Relaxed surfaces of Pd5SrSe (P4/mmm)

Miller indices refer to the conventional cell with roughly a = 4.2 Å, c = 7.3 Å. A slab's termination, or an adsorbate's site, needn't be the most stable one. Unless it was free, the lattice is the bulk crystal's, which may come from another functional.

A (001) slab (20 Pd, 4 Se and 4 Sr atoms), relaxed in r2SCAN:
28
Lattice="5.8719 0 0 0 5.8719 0 0 0 30.0273" pbc="T T F"
Se 0 0 8.221
Pd 1.579 1.579 9.163
Pd 4.293 1.579 9.163
Pd 1.579 4.293 9.163
Pd 4.293 4.293 9.163
Sr 2.936 0 11.321
Sr 0 2.936 11.321
Pd 0 0 11.44
Pd 2.936 2.936 11.368
Pd 1.458 1.458 13.55
Pd 4.414 1.458 13.55
Pd 1.458 4.414 13.55
Pd 4.414 4.414 13.55
Se 2.936 2.936 14.968
Se 0 0 15.06
Pd 1.478 1.478 16.478
Pd 4.394 1.478 16.478
Pd 1.478 4.394 16.478
Pd 4.394 4.394 16.478
Pd 2.936 2.936 18.587
Pd 0 0 18.659
Sr 2.936 0 18.707
Sr 0 2.936 18.707
Pd 1.357 1.357 20.864
Pd 4.515 1.357 20.864
Pd 1.357 4.515 20.864
Pd 4.515 4.515 20.864
Se 2.936 2.936 21.806

A (001) slab with H added as an adsorbate (1 H, 40 Pd, 8 Se and 8 Sr atoms), relaxed in r2SCAN with the first 30 atoms held:
57
Lattice="5.8719 5.8719 0 -5.8719 5.8719 0 0 0 30.0273" pbc="T T F"
Se 0 0 6.971
Se 0 5.872 6.971
Pd -1.579 1.579 7.913
Pd 1.579 1.579 7.913
Pd -4.293 4.293 7.913
Pd -1.579 4.293 7.913
Pd 1.579 4.293 7.913
Pd 4.293 4.293 7.913
Pd -1.579 7.451 7.913
Pd 1.579 7.451 7.913
Pd -2.936 2.936 10.118
Sr 0 2.936 10.071
Pd 2.936 2.936 10.118
Sr -2.936 5.872 10.071
Sr 2.936 5.872 10.071
Sr 0 8.808 10.071
Pd 0 0 10.19
Pd 0 5.872 10.19
Pd -1.458 1.458 12.3
Pd 1.458 1.458 12.3
Pd -4.414 4.414 12.3
Pd -1.458 4.414 12.3
Pd 1.458 4.414 12.3
Pd 4.414 4.414 12.3
Pd -1.458 7.33 12.3
Pd 1.458 7.33 12.3
Se -2.936 2.936 13.718
Se 2.936 2.936 13.718
Se 0 0 13.81
Se 0 5.872 13.81
Pd -1.472 1.475 15.24
Pd 1.473 1.473 15.241
Pd -4.397 4.4 15.24
Pd -1.478 4.394 15.23
Pd 1.476 4.392 15.229
Pd 4.398 4.398 15.238
Pd -1.48 7.348 15.229
Pd 1.478 7.35 15.228
Pd 2.936 2.936 17.329
Pd 2.935 8.806 17.331
Pd 0 0 17.398
Pd 0.001 5.873 17.437
Sr -0.001 2.955 17.466
Sr -2.917 5.871 17.466
Sr 2.918 5.871 17.46
Sr -0.001 8.79 17.46
H 5.87 5.87 19.404
Pd 1.385 1.385 19.62
Pd -1.365 4.507 19.631
Pd 1.372 4.505 19.63
Pd 4.483 4.483 19.618
Pd -1.367 7.244 19.63
Pd 1.372 7.244 19.628
Pd 4.483 7.256 19.618
Pd 1.384 10.355 19.618
Se -2.933 2.939 20.637
Se 2.934 2.934 20.638

A (001) slab with H added as an adsorbate (1 H, 40 Pd, 8 Se and 8 Sr atoms), relaxed in r2SCAN with the first 30 atoms held:
57
Lattice="5.8719 5.8719 0 -5.8719 5.8719 0 0 0 30.0273" pbc="T T F"
Se 0 0 6.971
Se 0 5.872 6.971
Pd -1.579 1.579 7.913
Pd 1.579 1.579 7.913
Pd -4.293 4.293 7.913
Pd -1.579 4.293 7.913
Pd 1.579 4.293 7.913
Pd 4.293 4.293 7.913
Pd -1.579 7.451 7.913
Pd 1.579 7.451 7.913
Pd -2.936 2.936 10.118
Sr 0 2.936 10.071
Pd 2.936 2.936 10.118
Sr -2.936 5.872 10.071
Sr 2.936 5.872 10.071
Sr 0 8.808 10.071
Pd 0 0 10.19
Pd 0 5.872 10.19
Pd -1.458 1.458 12.3
Pd 1.458 1.458 12.3
Pd -4.414 4.414 12.3
Pd -1.458 4.414 12.3
Pd 1.458 4.414 12.3
Pd 4.414 4.414 12.3
Pd -1.458 7.33 12.3
Pd 1.458 7.33 12.3
Se -2.936 2.936 13.718
Se 2.936 2.936 13.718
Se 0 0 13.81
Se 0 5.872 13.81
Pd -1.491 4.409 15.222
Pd 1.491 4.409 15.222
Pd -4.382 7.34 15.219
Pd 4.382 7.34 15.219
Pd -1.459 7.364 15.243
Pd 1.459 7.364 15.243
Pd -1.461 10.257 15.244
Pd 1.461 10.257 15.244
Pd -2.937 2.946 17.328
Pd 2.937 2.946 17.328
Pd 0 0.014 17.446
Sr 0 2.936 17.41
Sr -2.941 5.885 17.449
Pd 0 5.859 17.431
Sr 2.941 5.885 17.449
Sr 0 8.812 17.533
Pd -1.385 1.438 19.633
Pd 1.385 1.438 19.633
Pd -4.499 4.591 19.645
Pd 4.499 4.591 19.645
Pd -1.344 7.121 19.637
Pd 1.344 7.121 19.637
Pd -1.443 4.409 19.659
Pd 1.443 4.409 19.659
H 0 3.516 19.889
Se -2.784 8.763 20.626
Se 2.784 8.763 20.626

A (001) slab with CO added as an adsorbate (1 C, 1 O, 40 Pd, 8 Se and 8 Sr atoms), relaxed in r2SCAN with the first 30 atoms held:
58
Lattice="5.8719 5.8719 0 -5.8719 5.8719 0 0 0 30.0273" pbc="T T F"
Se 0 0 6.971
Se 0 5.872 6.971
Pd -1.579 1.579 7.913
Pd 1.579 1.579 7.913
Pd -4.293 4.293 7.913
Pd -1.579 4.293 7.913
Pd 1.579 4.293 7.913
Pd 4.293 4.293 7.913
Pd -1.579 7.451 7.913
Pd 1.579 7.451 7.913
Pd -2.936 2.936 10.118
Sr 0 2.936 10.071
Pd 2.936 2.936 10.118
Sr -2.936 5.872 10.071
Sr 2.936 5.872 10.071
Sr 0 8.808 10.071
Pd 0 0 10.19
Pd 0 5.872 10.19
Pd -1.458 1.458 12.3
Pd 1.458 1.458 12.3
Pd -4.414 4.414 12.3
Pd -1.458 4.414 12.3
Pd 1.458 4.414 12.3
Pd 4.414 4.414 12.3
Pd -1.458 7.33 12.3
Pd 1.458 7.33 12.3
Se -2.936 2.936 13.718
Se 2.936 2.936 13.718
Se 0 0 13.81
Se 0 5.872 13.81
Pd -1.479 1.479 15.24
Pd 1.48 1.479 15.24
Pd -4.392 4.393 15.24
Pd -1.478 4.393 15.232
Pd 1.48 4.393 15.231
Pd 4.394 4.392 15.241
Pd -1.478 7.351 15.232
Pd 1.479 7.35 15.232
Pd -2.932 2.935 17.368
Pd -0.001 5.871 17.432
Pd 5.871 5.871 17.355
Pd -2.932 8.809 17.368
Sr 0.003 2.95 17.453
Sr -2.922 5.872 17.455
Sr 2.92 5.872 17.452
Sr 0.003 8.792 17.454
Pd -1.361 1.361 19.646
Pd -1.382 4.491 19.606
Pd 1.376 4.494 19.604
Pd 4.51 4.509 19.647
Pd 1.375 7.249 19.606
Pd -1.383 7.252 19.608
Pd 1.361 1.361 19.65
Pd -4.511 4.51 19.651
Se 2.932 2.94 20.637
C -5.871 5.871 20.618
Se 2.933 8.804 20.637
O 5.87 5.871 21.805

A (001) slab (40 Pd, 8 Se and 8 Sr atoms), relaxed in r2SCAN with the first 30 atoms held:
56
Lattice="5.8719 5.8719 0 -5.8719 5.8719 0 0 0 30.0273" pbc="T T F"
Se 0 0 6.971
Se 0 5.872 6.971
Pd -1.579 1.579 7.913
Pd 1.579 1.579 7.913
Pd -4.293 4.293 7.913
Pd -1.579 4.293 7.913
Pd 1.579 4.293 7.913
Pd 4.293 4.293 7.913
Pd -1.579 7.451 7.913
Pd 1.579 7.451 7.913
Pd -2.936 2.936 10.118
Sr 0 2.936 10.071
Pd 2.936 2.936 10.118
Sr -2.936 5.872 10.071
Sr 2.936 5.872 10.071
Sr 0 8.808 10.071
Pd 0 0 10.19
Pd 0 5.872 10.19
Pd -1.458 1.458 12.3
Pd 1.458 1.458 12.3
Pd -4.414 4.414 12.3
Pd -1.458 4.414 12.3
Pd 1.458 4.414 12.3
Pd 4.414 4.414 12.3
Pd -1.458 7.33 12.3
Pd 1.458 7.33 12.3
Se -2.936 2.936 13.718
Se 2.936 2.936 13.718
Se 0 0 13.81
Se 0 5.872 13.81
Pd -1.477 1.477 15.231
Pd 1.477 1.477 15.231
Pd -4.395 4.395 15.231
Pd -1.477 4.395 15.231
Pd 1.477 4.395 15.231
Pd 4.395 4.395 15.231
Pd -1.477 7.349 15.231
Pd 1.477 7.349 15.231
Pd -2.936 2.936 17.339
Pd 2.936 2.936 17.339
Pd 0 0 17.429
Pd 0 5.872 17.424
Sr 0 2.936 17.468
Sr -2.935 5.872 17.468
Sr 2.936 5.872 17.468
Sr 0 8.808 17.468
Pd -1.358 1.359 19.631
Pd 1.36 1.359 19.631
Pd -4.513 4.514 19.63
Pd -1.357 4.514 19.632
Pd 1.357 4.514 19.632
Pd 4.515 4.515 19.631
Pd -1.358 7.229 19.632
Pd 1.358 7.229 19.632
Se -2.936 2.937 20.576
Se 2.937 2.938 20.576
